Relaxed surfaces of Co2Pd (I4/mmm)

Miller indices refer to the conventional cell with roughly a = 2.6 Å, c = 10.7 Å. A slab's termination, or an adsorbate's site, needn't be the most stable one. Unless it was free, the lattice is the bulk crystal's, which may come from another functional.

A (110) slab (12 Co and 6 Pd atoms, net moment 25.6 μB), relaxed in r2SCAN:
18
Lattice="3.7011 0 0 -1.8506 5.4011 0 0 0 23.5328" pbc="T T F"
Pd 0 0 7.028
Co 1.851 1.899 7.29
Co 0 3.502 7.29
Pd 1.851 0 8.959
Co 0 1.877 8.994
Co 1.851 3.525 8.994
Pd 0 0 10.839
Co 1.851 1.905 10.849
Co 0 3.496 10.849
Pd 1.851 0 12.693
Co 0 1.905 12.684
Co 1.851 3.496 12.684
Co 1.851 1.877 14.539
Co 0 3.525 14.539
Pd 0 0 14.574
Co 0 1.899 16.243
Co 1.851 3.502 16.243
Pd 1.851 0 16.505

A (104) slab (44 Co and 22 Pd atoms, net moment 93.3 μB), relaxed in r2SCAN:
66
Lattice="2.6171 0 0 0 30.0848 0 0 0 24.6166" pbc="T T F"
Pd 0 0.257 7.162
Co 1.309 2.347 7.752
Co 0 4.327 7.787
Co 1.309 17.283 7.755
Co 0 19.28 7.945
Pd 1.309 6.656 7.952
Pd 1.309 21.616 8.019
Co 0 8.832 8.479
Co 0 23.799 8.518
Co 1.309 10.918 8.715
Co 1.309 25.9 8.797
Pd 0 13.279 8.932
Pd 0 28.206 8.865
Co 1.309 0.348 9.381
Co 1.309 15.473 9.41
Co 0 2.451 9.705
Co 0 17.501 9.71
Pd 1.309 4.803 9.965
Pd 1.309 19.861 10.079
Co 0 7.069 10.198
Co 0 22.118 10.278
Co 1.309 9.093 10.454
Co 1.309 24.137 10.483
Pd 0 11.43 10.851
Pd 0 26.506 10.916
Co 1.309 13.665 11.242
Co 1.309 28.779 11.259
Co 0 0.713 11.442
Co 0 15.71 11.483
Pd 1.309 3.005 11.895
Pd 1.309 18.001 11.924
Co 0 5.262 12.248
Co 1.309 7.33 12.262
Co 0 20.259 12.354
Co 1.309 22.327 12.368
Pd 0 9.588 12.693
Pd 0 24.584 12.722
Co 1.309 11.879 13.133
Co 1.309 26.876 13.174
Co 0 13.924 13.375
Co 0 28.895 13.358
Pd 1.309 1.083 13.7
Pd 1.309 16.159 13.766
Co 0 3.452 14.133
Co 0 18.496 14.162
Co 1.309 5.471 14.339
Co 1.309 20.52 14.419
Pd 0 7.728 14.538
Pd 0 22.786 14.652
Co 1.309 10.088 14.907
Co 1.309 25.138 14.911
Co 0 12.116 15.207
Co 0 27.241 15.235
Pd 1.309 14.31 15.684
Co 0 1.689 15.82
Pd 1.309 29.468 15.751
Co 0 16.671 15.902
Co 1.309 3.79 16.099
Co 1.309 18.757 16.138
Pd 0 5.973 16.597
Co 1.309 8.309 16.672
Pd 0 20.933 16.664
Co 1.309 23.262 16.83
Co 0 10.306 16.861
Co 0 25.242 16.864
Pd 1.309 27.332 17.454

A (316) slab (28 Co and 14 Pd atoms, net moment 59.3 μB), relaxed in r2SCAN:
42
Lattice="6.804 0 0 -2.7775 7.2304 0 0 0 24.1395" pbc="T T F"
Pd 1.187 3.314 7.177
Co -0.27 5.612 7.398
Co 2.006 0.787 7.457
Pd -0.471 1.266 7.818
Co 5.302 3.664 8.062
Co 4.399 6.055 8.119
Pd 1.917 6.516 8.456
Co 3.784 1.816 8.689
Co 3.014 4.102 8.766
Co 1.499 1.99 9.465
Pd 0.56 4.458 9.465
Co -0.556 6.909 9.485
Co 6.772 0.017 10.198
Pd 5.835 2.425 10.2
Co 4.806 4.93 10.165
Pd 4.29 0.447 10.913
Co 3.263 2.911 10.878
Co 2.536 5.249 10.96
Co 1.761 0.906 11.621
Pd 0.025 5.682 11.719
Co 1 3.219 11.782
Pd 5.269 3.684 12.421
Co 4.294 6.147 12.358
Co 6.311 1.23 12.518
Pd 3.781 1.688 13.226
Co 2.758 4.117 13.179
Co 2.031 6.455 13.262
Co 1.3 2.119 13.942
Pd -0.54 6.941 13.939
Co 0.488 4.436 13.974
Co 6.573 0.146 14.675
Co 5.85 2.457 14.655
Pd 4.734 4.908 14.675
Co 2.28 5.265 15.373
Co 4.288 0.319 15.45
Pd 3.377 2.85 15.683
Co 0.895 3.311 16.021
Co -0.008 5.702 16.077
Pd 1.739 0.87 16.322
Co 6.066 1.349 16.683
Co -1.24 3.755 16.741
Pd 4.107 6.053 16.963

A (213) slab (20 Co and 10 Pd atoms, net moment 42.6 μB), relaxed in r2SCAN:
30
Lattice="5.7093 0 0 0.5998 5.8211 0 0 0 24.3599" pbc="T T F"
Pd 5.868 3.66 7.149
Co 1.742 1.568 7.447
Co 3.808 5.387 7.392
Pd 5.031 1.258 8.052
Co 3.267 3.246 8.282
Co 1.764 5.174 8.403
Co 2.709 0.903 9.435
Co 1.184 2.817 9.435
Pd 5.136 4.806 9.413
Co 0.591 0.569 10.51
Pd 4.521 2.467 10.459
Co 2.684 4.442 10.489
Co 2.11 2.122 11.586
Pd 3.922 0.2 11.657
Co 0.595 4.042 11.693
Pd 3.898 3.701 12.703
Co 2.116 5.68 12.667
Co 5.709 1.778 12.774
Co 1.519 3.332 13.85
Pd 3.299 1.434 13.901
Co 5.735 5.28 13.871
Co 0.926 1.084 14.925
Co 5.11 2.997 14.925
Pd 3.284 4.916 14.947
Co 0.946 4.548 15.957
Co 4.553 0.655 16.078
Pd 2.789 2.643 16.308
Co 0.368 2.333 16.913
Co 4.611 4.335 16.967
Pd 1.952 0.24 17.211

A (104) slab (22 Co and 11 Pd atoms, net moment 46.6 μB), relaxed in r2SCAN with the first 12 atoms held:
33
Lattice="2.6171 0 0 0 15.0424 0 0 0 24.2333" pbc="T T F"
Pd 1.309 14.368 10.515
Co 0 1.601 10.899
Co 1.309 3.66 11.072
Pd 0 5.936 11.455
Co 1.309 8.212 11.838
Co 0 10.271 12.012
Pd 1.309 12.547 12.395
Co 0 14.822 12.778
Co 1.309 1.839 12.951
Pd 0 4.115 13.335
Co 1.309 6.391 13.718
Co 0 8.449 13.891
Co 0 5.144 7.296
Co 1.309 7.188 7.464
Pd 0 9.568 7.614
Co 1.309 11.747 8.155
Co 0 13.843 8.39
Pd 1.309 1.163 8.589
Co 0 3.369 9.009
Co 1.309 5.406 9.242
Pd 0 7.765 9.587
Co 1.309 10.016 9.894
Co 0 12.039 10.125
Pd 1.309 10.728 14.279
Co 0 13.084 14.561
Co 1.309 0.149 14.838
Pd 0 2.373 15.352
Co 1.309 4.665 15.466
Co 0 6.729 15.677
Pd 1.309 8.871 16.205
Co 0 11.21 16.458
Co 1.309 13.193 16.511
Pd 0 0.248 17.064

A (116) slab (16 Co and 8 Pd atoms, net moment 34 μB), relaxed in r2SCAN:
24
Lattice="3.7011 0 0 0 7.7455 0 0 0 23.4573" pbc="T T F"
Pd 0 5.194 7.153
Co 0 2.234 7.301
Co 0 7.632 7.536
Co 1.851 1.082 8.424
Pd 1.851 3.749 8.371
Co 1.851 6.37 8.556
Pd 0 2.48 9.8
Co 0 5.084 9.835
Co 0 7.496 9.789
Co 1.851 6.205 11.009
Pd 1.851 1.122 11.083
Co 1.851 3.781 11.134
Co 0 4.865 12.323
Co 0 2.442 12.448
Pd 0 7.524 12.375
Co 1.851 3.563 13.623
Co 1.851 1.15 13.668
Pd 1.851 6.166 13.657
Co 0 2.276 14.901
Co 0 7.564 15.033
Pd 0 4.897 15.086
Co 1.851 1.015 15.922
Co 1.851 6.412 16.156
Pd 1.851 3.452 16.305

A (102) slab (36 Co and 18 Pd atoms, net moment 76.3 μB), relaxed in r2SCAN:
54
Lattice="2.6171 0 0 0 24.0071 0 0 0 24.8783" pbc="T T F"
Pd 0 0.031 7.191
Co 1.309 9.442 7.693
Co 1.309 21.8 7.692
Co 0 7.499 8.079
Co 0 19.702 8.08
Pd 1.309 17.451 8.204
Pd 1.309 5.305 8.267
Co 0 15.173 8.794
Co 0 3.048 8.873
Co 1.309 1.129 9.189
Co 1.309 13.197 9.173
Pd 0 10.963 9.272
Pd 0 22.926 9.591
Co 1.309 8.574 9.852
Co 1.309 20.57 9.876
Co 0 18.581 10.23
Co 0 6.528 10.281
Pd 1.309 4.284 10.734
Pd 1.309 16.364 10.673
Co 0 14.013 11.006
Co 0 1.964 11.069
Co 1.309 11.984 11.366
Co 1.309 0.001 11.642
Pd 0 9.756 11.771
Pd 0 21.705 11.881
Co 1.309 7.443 12.138
Co 1.309 19.423 12.139
Co 0 5.427 12.74
Co 0 17.454 12.739
Pd 1.309 15.172 12.997
Pd 1.309 3.114 13.107
Co 0 12.869 13.236
Co 0 0.886 13.512
Co 1.309 10.906 13.809
Co 1.309 22.864 13.872
Pd 0 8.586 14.144
Pd 0 20.513 14.205
Co 1.309 6.342 14.597
Co 1.309 18.296 14.648
Co 0 4.296 15.026
Co 0 16.307 15.003
Pd 1.309 13.951 15.287
Pd 1.309 1.907 15.606
Co 0 11.741 15.689
Co 0 23.68 15.705
Co 1.309 9.822 16.005
Co 1.309 21.704 16.084
Pd 0 7.565 16.611
Pd 0 19.426 16.674
Co 1.309 5.371 16.799
Co 1.309 17.175 16.799
Co 0 3.428 17.186
Co 0 15.077 17.186
Pd 1.309 12.839 17.687

A (217) slab (24 Co and 12 Pd atoms, net moment 51.3 μB), relaxed in r2SCAN:
36
Lattice="5.852 0 0 0.5852 6.7788 0 0 0 25.0378" pbc="T T F"
Pd 5.914 3.403 7.345
Co 0.583 0.973 7.408
Co 5.175 6.244 7.818
Co 4.125 1.746 8.195
Pd 3.529 4.241 8.206
Co 2.396 0.112 8.66
Co 1.785 2.412 8.998
Pd 1.193 5.007 9.125
Co 5.854 0.798 9.585
Co 5.277 3.13 9.87
Pd 4.689 5.614 10.21
Co 3.529 1.474 10.467
Co 2.922 3.795 10.834
Pd 2.34 6.351 11.129
Co 1.169 2.183 11.359
Co 0.606 4.5 11.793
Pd 5.268 0.28 12.066
Co 4.688 2.872 12.269
Co 4.09 5.202 12.769
Pd 2.924 1.014 12.972
Co 2.32 3.574 13.245
Co 1.757 5.89 13.678
Pd 0.586 1.722 13.909
Co 5.856 4.279 14.204
Co 5.249 6.599 14.571
Pd 4.089 2.459 14.828
Co 3.501 4.944 15.168
Co 2.339 0.496 15.453
Pd 1.733 3.067 15.913
Co 1.141 5.661 16.039
Co 5.797 1.183 16.377
Pd 5.249 3.833 16.832
Co 4.653 6.327 16.843
Co 3.603 1.829 17.219
Co 1.758 0.322 17.63
Pd 2.864 4.671 17.693

A (305) slab (26 Co and 13 Pd atoms, net moment 55.2 μB), relaxed in r2SCAN with the first 15 atoms held:
39
Lattice="2.6171 0 0 -1.3085 17.4744 0 0 0 24.99" pbc="T T F"
Co 0 1.286 10.57
Pd 0 9.037 10.877
Co 0 16.788 11.185
Co 1.309 6.784 11.379
Pd 1.309 14.535 11.686
Co 0 4.811 11.993
Co 0 12.282 12.188
Pd 1.309 2.559 12.495
Co 1.309 10.309 12.802
Co 0 0.306 12.997
Pd 0 8.057 13.304
Co 0 15.808 13.611
Co 1.309 5.804 13.805
Pd 1.309 13.555 14.113
Co 0 3.831 14.42
Co -0.016 6.75 7.404
Pd 1.29 4.513 7.573
Co 1.289 12.202 8.22
Co -0.038 2.215 8.308
Pd -0.019 9.981 8.328
Co 1.35 0.207 8.887
Co 1.293 7.776 9.049
Pd 1.322 15.493 9.176
Co -0.008 5.774 9.565
Co -0.001 13.27 9.854
Pd 1.304 3.555 10.067
Co 1.316 11.246 10.353
Co -0.008 11.346 14.637
Pd 1.314 1.562 14.923
Co 1.31 9.322 15.136
Co 1.317 16.818 15.425
Pd -0.014 7.099 15.814
Co 0.016 14.816 15.941
Co 1.267 4.91 16.103
Co 0.038 2.902 16.682
Pd 1.328 12.61 16.662
Co 0.02 10.389 16.77
Pd 1.327 0.604 17.417
Co 1.325 15.842 17.586

A (219) slab (26 Co and 13 Pd atoms, net moment 55.2 μB), relaxed in r2SCAN:
39
Lattice="5.852 0 0 -1.7556 7.5439 0 0 0 24.476" pbc="T T F"
Pd 4.744 2.317 7.199
Co 4.046 5.162 7.32
Co 3.501 7.455 7.483
Pd 2.348 3.236 7.927
Co 1.806 5.947 8.103
Co 2.917 0.756 8.23
Pd 0.031 4.089 8.796
Co -0.566 6.676 8.816
Co 0.632 1.502 8.948
Co 4.079 2.314 9.723
Pd 3.517 4.846 9.744
Co 2.932 7.524 9.685
Co 2.35 0.776 10.518
Co 1.758 3.113 10.607
Pd 1.162 5.694 10.577
Co -0.004 1.604 11.327
Pd -1.17 6.532 11.403
Co -0.565 3.959 11.477
Co 3.521 2.394 12.144
Pd 2.341 7.354 12.238
Co 2.916 4.77 12.332
Co 1.15 3.205 12.999
Pd 1.755 0.632 13.073
Co 0.589 5.56 13.149
Pd 5.275 1.47 13.899
Co 4.68 4.051 13.869
Co 4.087 6.388 13.958
Pd 2.92 2.318 14.732
Co 2.358 4.85 14.753
Co 1.75 7.184 14.791
Co -0.047 5.662 15.528
Co 1.151 0.488 15.66
Pd 0.554 3.075 15.68
Co 3.52 6.408 16.246
Co 4.631 1.217 16.373
Pd 4.089 3.928 16.549
Co 1.18 7.253 16.993
Co 2.391 2.002 17.155
Pd 1.693 4.847 17.277

A (323) slab (30 Co and 15 Pd atoms, net moment 63.9 μB), relaxed in r2SCAN:
45
Lattice="6.804 0 0 -1.2676 7.6411 0 0 0 24.2813" pbc="T T F"
Pd 2.219 3.092 7.117
Co 2.375 0.505 7.449
Co 1.508 5.71 7.428
Pd 4.147 5.982 7.749
Co 4.67 0.933 7.97
Co 4.596 3.373 8.082
Pd 0.312 1.54 8.325
Co 0.06 4.162 8.54
Co -0.259 6.548 8.701
Co 2.99 1.86 9.344
Pd 2.59 4.467 9.315
Co 2.031 7.058 9.33
Co 5.079 4.87 9.983
Pd 4.554 7.48 9.962
Co 5.252 2.418 10.079
Pd 0.968 2.847 10.636
Co 1.503 0.283 10.717
Co 0.505 5.485 10.699
Co 3.785 0.844 11.439
Co 3.488 3.27 11.505
Pd 3.07 5.892 11.473
Pd 6.301 1.261 12.141
Co 5.767 3.864 12.096
Co 5.567 6.299 12.185
Co 2.012 1.678 12.842
Pd 1.459 4.271 12.808
Co 1.042 6.894 12.776
Co 4.295 2.239 13.564
Co 4.024 4.678 13.583
Pd 3.562 7.316 13.645
Co 0.545 0.104 14.202
Pd -0.024 2.683 14.32
Co -0.549 5.294 14.298
Co 2.808 0.662 14.937
Co 2.499 3.105 14.952
Pd 1.94 5.696 14.966
Co 4.789 3.615 15.58
Co 4.47 6.002 15.741
Pd 5.485 0.982 15.956
Co -0.066 6.79 16.199
Co 1.127 1.589 16.311
Pd 0.383 4.181 16.532
Co 3.422 2.017 16.832
Co 3.022 4.454 16.853
Pd 2.311 7.071 17.164
